Relaxed surfaces of CuTeLi (P4/nmm)

Miller indices refer to the conventional cell with roughly a = 4.2 Å, c = 6.7 Å. A slab's termination, or an adsorbate's site, needn't be the most stable one. Unless it was free, the lattice is the bulk crystal's, which may come from another functional.

A (001) slab (4 Cu, 4 Li and 4 Te atoms), relaxed in r2SCAN+rVV10:
12
Lattice="4.1537 0 0 0 4.1537 0 0 0 24.7884" pbc="T T F"
Li 3.115 3.115 7.297
Te 1.038 1.038 7.438
Cu 3.115 1.038 9.152
Cu 1.038 3.115 9.152
Te 3.115 3.115 10.806
Li 1.038 1.038 11.121
Li 3.115 3.115 13.667
Te 1.038 1.038 13.983
Cu 3.115 1.038 15.636
Cu 1.038 3.115 15.636
Te 3.115 3.115 17.35
Li 1.038 1.038 17.492
